Relaxed surfaces of Bi2OsLiO6 (R3)

Miller indices refer to the conventional cell with roughly a = 5.6 Å, c = 13.9 Å. A slab's termination, or an adsorbate's site, needn't be the most stable one. Unless it was free, the lattice is the bulk crystal's, which may come from another functional.

A (10-11) slab (12 Bi, 6 Li, 36 O and 6 Os atoms), relaxed in r2SCAN with the first 20 atoms held:
60
Lattice="5.6766 0 0 0.1054 9.7513 0 0 0 27.3477" pbc="T T F"
Li 2.653 1.512 11.833
Li 5.544 6.388 11.833
O 2.297 3.364 12.571
O 5.188 8.24 12.571
O 0.679 0.888 12.853
O 3.57 5.763 12.853
Bi 0.036 3.248 13.063
Bi 2.927 8.124 13.063
O 3.611 0.554 13.343
O 0.826 5.429 13.343
Os 2.504 4.659 14.06
Os 5.395 9.535 14.06
O 3.992 3.634 14.803
O 1.206 8.51 14.803
O 1.283 3.425 15.019
O 4.174 8.301 15.019
Bi 2.92 1.664 15.386
Bi 0.134 6.54 15.386
O 5.169 1.079 15.515
O 2.384 5.955 15.515
Li 5.249 0.085 7.726
Li 2.464 4.961 7.726
O 5.017 1.929 7.852
O 2.231 6.804 7.852
Bi 2.613 1.379 8.537
Bi 5.505 6.254 8.537
O 0.896 4.339 8.556
O 3.956 4.398 8.629
O 3.787 9.215 8.556
O 1.17 9.274 8.629
Os 5.26 3.099 9.303
Os 2.474 7.974 9.303
O 0.986 1.969 10.133
O 3.877 6.844 10.134
O 3.811 2.04 10.204
O 1.025 6.916 10.205
Bi 2.983 4.845 10.803
Bi 0.197 9.72 10.803
O 5.116 4.314 10.956
O 2.33 9.19 10.956
Li 5.517 3.148 16.425
Li 2.731 8.023 16.425
O 2.211 0.202 17.115
O 5.102 5.078 17.115
O 3.515 2.556 17.47
O 0.73 7.431 17.47
Bi 2.939 4.745 17.7
Bi 0.153 9.621 17.7
O 0.738 2.337 18.122
O 3.629 7.212 18.122
Os 2.469 1.403 18.71
Os 5.36 6.278 18.71
O 3.933 0.314 19.375
O 1.147 5.19 19.375
O 1.328 0.06 19.527
O 4.219 4.935 19.527
Bi 0.299 3.31 19.998
Bi 3.19 8.185 19.998
O 2.406 2.685 20.103
O 5.297 7.56 20.103

A (10-11) slab (12 Bi, 6 Li, 36 O and 6 Os atoms, net moment 0.8 μB), relaxed in r2SCAN with the first 22 atoms held:
60
Lattice="5.6766 0 0 0.1054 9.7513 0 0 0 28.2676" pbc="T T F"
Li 5.533 3.152 11.833
Li 2.747 8.028 11.833
O 2.286 0.128 12.571
O 5.177 5.004 12.571
O 3.558 2.527 12.853
O 0.773 7.403 12.853
Bi 0.025 0.013 13.063
Bi 2.916 4.888 13.063
O 0.814 2.194 13.343
O 3.705 7.069 13.343
Os 2.492 1.423 14.06
Os 5.383 6.299 14.06
O 3.98 0.398 14.803
O 1.195 5.274 14.803
O 1.271 0.19 15.019
O 4.162 5.065 15.019
Bi 0.123 3.304 15.386
Bi 3.014 8.18 15.386
O 2.372 2.719 15.515
O 5.263 7.595 15.515
Li 2.736 4.792 16.435
Li 5.627 9.668 16.435
Li 5.521 6.552 7.703
O 2.179 3.702 7.843
O 5.32 8.355 7.983
Bi 0.129 2.998 8.427
O 3.972 5.908 8.601
Bi 2.913 7.972 8.609
O 0.905 1.075 8.724
O 1.348 6.108 8.682
O 3.793 0.692 8.818
Os 2.616 4.753 9.317
Os 5.457 9.534 9.445
O 3.94 3.52 10.043
O 1.112 3.692 10.19
O 1.308 8.471 10.247
O 4.175 8.25 10.369
Bi 2.946 1.599 10.657
Bi 0.242 6.493 10.73
O 5.104 1.017 11.049
O 2.481 5.859 10.986
O 4.992 1.806 17.183
O 2.306 6.71 17.164
Bi 2.856 1.52 17.493
O 3.579 9.119 17.515
O 0.701 4.108 17.584
Bi 0.114 6.348 17.65
O 0.769 8.803 18.019
O 3.621 4.024 18.147
Os 2.489 7.924 18.723
Os 5.258 3.014 18.788
O 4.003 6.872 19.404
O 0.951 1.793 19.504
O 1.37 6.539 19.53
O 4.016 1.709 19.593
Bi 5.745 9.621 19.836
Bi 3.114 5.011 20.003
O 5.223 4.255 20.2
O 2.239 9.177 20.203
Li 2.508 1.232 20.459

A (10-11) slab (12 Bi, 6 Li, 36 O and 6 Os atoms, net moment 0.1 μB), relaxed in r2SCAN with the first 22 atoms held:
60
Lattice="5.6766 0 0 0.1054 9.7513 0 0 0 28.2676" pbc="T T F"
Li 5.533 3.152 11.833
Li 2.747 8.028 11.833
O 2.286 0.128 12.571
O 5.177 5.004 12.571
O 3.558 2.527 12.853
O 0.773 7.403 12.853
Bi 0.025 0.013 13.063
Bi 2.916 4.888 13.063
O 0.814 2.194 13.343
O 3.705 7.069 13.343
Os 2.492 1.423 14.06
Os 5.383 6.299 14.06
O 3.98 0.398 14.803
O 1.195 5.274 14.803
O 1.271 0.19 15.019
O 4.162 5.065 15.019
Bi 0.123 3.304 15.386
Bi 3.014 8.18 15.386
O 2.372 2.719 15.515
O 5.263 7.595 15.515
Li 2.736 4.792 16.435
Li 5.627 9.668 16.435
Li 5.489 6.574 7.711
O 2.193 3.668 7.854
O 5.447 8.413 7.952
Bi 0.162 2.989 8.412
O 3.945 5.949 8.596
Bi 2.799 7.932 8.623
O 1.332 6.125 8.672
O 3.892 0.795 8.767
O 0.97 1.072 8.778
Os 2.608 4.759 9.331
Os 5.468 9.547 9.408
O 3.933 3.539 10.088
O 1.096 3.713 10.195
O 1.304 8.461 10.242
O 4.161 8.3 10.307
Bi 2.977 1.61 10.642
Bi 0.234 6.472 10.756
O 5.111 0.991 11.039
O 2.46 5.899 11.004
O 4.997 1.806 17.18
O 2.308 6.711 17.162
Bi 2.859 1.523 17.496
O 3.575 9.12 17.509
O 0.706 4.11 17.577
Bi 0.119 6.344 17.656
O 0.769 8.802 18.024
O 3.626 4.023 18.144
Os 2.494 7.923 18.723
Os 5.265 3.011 18.786
O 4.005 6.868 19.403
O 0.961 1.79 19.502
O 1.377 6.537 19.532
O 4.026 1.7 19.592
Bi 5.752 9.622 19.843
Bi 3.119 5.006 20.002
O 5.229 4.253 20.197
O 2.248 9.175 20.202
Li 2.517 1.231 20.46

A (0001) slab (12 Bi, 6 Li, 36 O and 6 Os atoms), relaxed in r2SCAN with the first 20 atoms held:
60
Lattice="5.6261 0 0 -0.0293 9.7366 0 0 0 27.4886" pbc="T T F"
Li 2.796 1.664 11.881
Li 5.595 6.532 11.881
O 4.582 2.146 12.717
O 1.478 2.964 12.709
O 5.134 4.738 12.7
O 1.754 7.014 12.717
O 4.277 7.832 12.709
O 2.306 9.607 12.7
Bi 5.615 0.044 13.347
Bi 2.787 4.912 13.347
Os 5.607 3.288 13.969
Os 2.78 8.156 13.969
O 0.427 1.665 14.959
O 3.983 3.726 14.959
O 1.176 4.479 14.954
O 3.225 6.533 14.959
O 1.155 8.594 14.959
O 3.974 9.347 14.954
Bi 2.798 1.674 15.608
Bi 5.597 6.543 15.608
Li 5.601 3.262 7.67
Li 2.773 8.13 7.67
O 5.127 1.529 8.201
O 4.361 4.546 8.23
O 2.299 6.397 8.201
O 1.533 9.415 8.23
O 1.697 3.664 8.251
O 4.495 8.532 8.251
Bi 2.79 1.656 8.82
Bi 5.589 6.524 8.82
Os 5.617 0.022 9.209
Os 2.789 4.89 9.209
O 4.027 0.43 10.329
O 1.157 1.222 10.312
O 3.245 3.304 10.338
O 1.199 5.298 10.329
O 3.956 6.09 10.311
O 0.417 8.172 10.338
Bi 5.61 3.29 10.909
Bi 2.782 8.159 10.909
Li 5.595 0.076 16.488
Li 2.766 4.945 16.488
O 1.906 0.431 17.386
O 4.326 1.59 17.364
O 2.122 3.054 17.369
O 4.705 5.299 17.386
O 1.498 6.458 17.364
O 4.921 7.922 17.369
Bi 5.556 3.319 18.127
Bi 2.728 8.187 18.127
Os 2.77 1.71 18.644
Os 5.568 6.578 18.644
O 3.702 3.245 19.641
O 0.874 8.113 19.641
O 3.6 0.243 19.709
O 1.043 1.784 19.702
O 0.773 5.112 19.709
O 3.842 6.653 19.702
Bi 5.596 0.111 20.488
Bi 2.768 4.979 20.488

A (11-23) slab (20 Bi, 10 Li, 60 O and 10 Os atoms), relaxed in r2SCAN with the first 38 atoms held:
100
Lattice="9.7366 0 0 -3.2102 10.8726 0 0 0 26.5345" pbc="T T F"
Os 3.266 4.367 11.195
Os 1.661 9.803 11.195
O 5.2 0.783 11.823
O 3.595 6.219 11.823
Bi 0.011 2.964 12.043
Bi -1.594 8.401 12.043
O 1.15 0.925 12.073
O 4.891 3.748 12.085
O -0.455 6.361 12.073
O 3.285 9.184 12.085
O 8.296 1.229 12.544
Li 6.504 2.172 12.518
O 6.691 6.666 12.544
Li 4.899 7.608 12.518
O 2.079 4.144 12.731
O 7.7 4.135 12.726
O 0.474 9.58 12.731
O 6.095 9.572 12.726
Bi 3.255 0.918 13.278
Bi 1.65 6.354 13.278
Os 0.012 0.387 13.602
Os -1.593 5.823 13.602
O 0.34 2.24 14.229
O -1.265 7.676 14.229
Bi 4.888 4.421 14.45
Bi 3.283 9.857 14.45
O 6.027 2.381 14.48
O 0.031 5.204 14.491
O 4.422 7.818 14.48
O -1.574 10.641 14.491
Li 1.644 3.628 14.925
Li 0.039 9.065 14.925
O 3.436 2.686 14.951
O 1.831 8.122 14.951
O 4.445 0.156 15.133
O 8.561 0.164 15.137
O 2.84 5.592 15.133
O 6.955 5.601 15.137
Bi 0.132 0.124 7.324
O -0.371 3.364 7.329
Bi -1.473 5.56 7.324
O -1.976 8.8 7.329
O 6.655 3.563 7.735
O 5.05 9 7.735
O 1.843 1.224 7.972
O 0.238 6.66 7.973
O 7.964 1.033 8.136
Li 5.374 4.868 8.055
O 6.359 6.469 8.136
Li 3.769 10.305 8.055
Bi 1.559 3.265 8.441
Bi -0.046 8.702 8.441
Os 8.076 2.852 8.729
Os 6.471 8.288 8.729
O -1.346 4.76 9.344
O -2.951 10.197 9.344
O 4.406 4.859 9.65
O 2.801 10.296 9.65
Bi 4.855 1.561 9.764
O 0.067 2.418 9.756
Bi 3.25 6.997 9.764
O -1.538 7.854 9.756
Li 1.641 0.653 10.098
Li 0.036 6.09 10.098
O 1.812 5.177 10.168
O 0.207 10.613 10.168
O 6.886 2.653 10.329
O 5.281 8.09 10.329
O 2.932 2.617 10.415
O 1.327 8.053 10.415
Bi 6.527 4.896 10.891
Bi 4.921 10.332 10.891
Bi 8.129 2.418 15.68
Bi 6.524 7.855 15.679
Os 4.942 1.825 16.001
Os 3.336 7.261 16.001
O 5.101 3.708 16.677
O 3.495 9.144 16.677
O 6.58 1.215 16.78
O 4.974 6.652 16.781
Bi 1.648 0.427 16.882
Bi 0.043 5.864 16.882
Li 6.377 5.212 17.094
Li 4.772 10.648 17.094
O 1.398 3.864 17.155
O -0.207 9.301 17.156
O -0.358 1.597 17.334
O -1.962 7.033 17.333
O -1.181 4.105 17.448
O -2.786 9.54 17.447
O 3.786 1.517 17.536
O 2.181 6.953 17.536
Bi 3.191 3.414 18.263
Bi 1.586 8.85 18.264
Os 0.023 3.038 18.611
Os -1.582 8.474 18.611
O 1.612 1.967 18.864
O 0.007 7.402 18.864
O -0.639 3.246 20.134
O -2.241 8.684 20.135

A (20-25) slab (24 Bi, 12 Li, 72 O and 12 Os atoms), relaxed in r2SCAN with the first 48 atoms held:
120
Lattice="11.2305 0 0 2.8282 12.3616 0 0 0 26.2523" pbc="T T F"
Bi 2.817 7.1 10.942
Bi 8.432 7.1 10.942
O 3.996 5.113 11.112
O 9.611 5.113 11.112
Li 5.629 9.275 11.201
Li 11.244 9.275 11.201
O 6.066 11.534 11.394
O 11.681 11.534 11.394
O 6.809 5.605 11.682
O 12.424 5.605 11.682
Bi 2.819 11.043 11.818
Bi 8.434 11.043 11.818
Os 2.808 0.989 11.965
Os 8.423 0.989 11.965
O 7.413 8.984 12.113
O 13.029 8.984 12.113
O 2.342 2.898 12.234
O 7.958 2.898 12.234
O 4.321 9.507 12.735
O 9.936 9.507 12.735
Bi 5.616 2.526 12.777
Bi 11.231 2.526 12.777
O 1.18 0.538 12.947
O 6.795 0.538 12.947
Li 2.813 4.701 13.036
Li 8.428 4.701 13.036
O 3.25 6.959 13.229
O 8.865 6.959 13.229
O 3.993 1.031 13.517
O 9.608 1.031 13.517
Bi 5.618 6.468 13.653
Bi 11.234 6.468 13.653
Os 2.82 8.776 13.801
Os 8.435 8.776 13.801
O 4.597 4.41 13.948
O 10.213 4.41 13.948
O 7.97 10.685 14.069
O 13.585 10.685 14.069
O 1.505 4.932 14.571
O 7.12 4.932 14.571
Bi 5.628 10.313 14.613
Bi 11.244 10.313 14.613
O 6.807 8.326 14.782
O 12.422 8.326 14.782
Li 5.612 0.126 14.871
Li 11.227 0.126 14.871
O 6.049 2.385 15.064
O 11.664 2.385 15.064
O 3.295 10.569 6.866
O 8.909 10.568 6.866
Li 2.97 6.281 7.951
Li 8.584 6.28 7.95
Bi 5.425 7.764 8.144
Bi 11.039 7.764 8.144
O 3.351 8.147 8.126
O 8.965 8.146 8.126
O 4.7 5.659 8.41
O 10.315 5.659 8.41
Os 2.851 10.105 8.463
Os 8.466 10.105 8.462
O 6.699 9.665 8.967
O 12.314 9.665 8.966
Bi 5.746 11.762 9.147
Bi 11.361 11.762 9.147
O 1.729 5.848 9.177
O 7.345 5.846 9.178
O 7.912 11.923 9.177
O 13.528 11.922 9.177
Li 5.668 1.37 9.699
Li 11.283 1.37 9.699
O 4.151 10.083 9.822
O 9.767 10.083 9.821
O 6.114 3.561 9.96
O 11.73 3.562 9.96
Bi 2.715 3.435 10.107
Bi 8.33 3.435 10.107
Os 5.687 5.419 10.077
Os 11.302 5.419 10.077
O 1.855 1.144 10.238
O 7.47 1.144 10.238
O 5.35 7.422 10.263
O 10.964 7.423 10.263
O 4.305 1.708 10.947
O 9.92 1.708 10.947
O 3.889 8.874 15.465
O 9.504 8.874 15.465
Bi 2.694 1.967 15.658
Bi 8.309 1.967 15.658
Os 5.587 4.188 15.669
Os 11.203 4.188 15.669
O 4.775 12.122 15.748
O 10.39 12.122 15.748
O 5.16 6.111 15.875
O 10.775 6.111 15.875
Bi 2.69 5.597 16.429
Bi 8.306 5.597 16.429
Li 5.882 7.753 16.505
Li 11.497 7.753 16.505
O 4.516 0.355 16.602
O 10.131 0.355 16.602
O 4.017 3.704 16.644
O 9.633 3.704 16.644
O 6.241 10.054 16.837
O 11.856 10.054 16.837
O 1.25 4.104 17.084
O 6.865 4.104 17.084
Bi 2.644 9.359 17.352
Bi 8.259 9.359 17.352
O 1.883 7.466 17.525
O 7.498 7.466 17.525
Os 5.709 11.89 17.519
Os 11.324 11.89 17.519
O 2.279 1.361 17.739
O 7.894 1.361 17.738
Bi 5.606 0.807 18.417
Bi 11.221 0.807 18.416
O 4.059 11.429 18.378
O 9.675 11.429 18.377
O 6.891 11.728 18.988
O 12.506 11.729 18.988
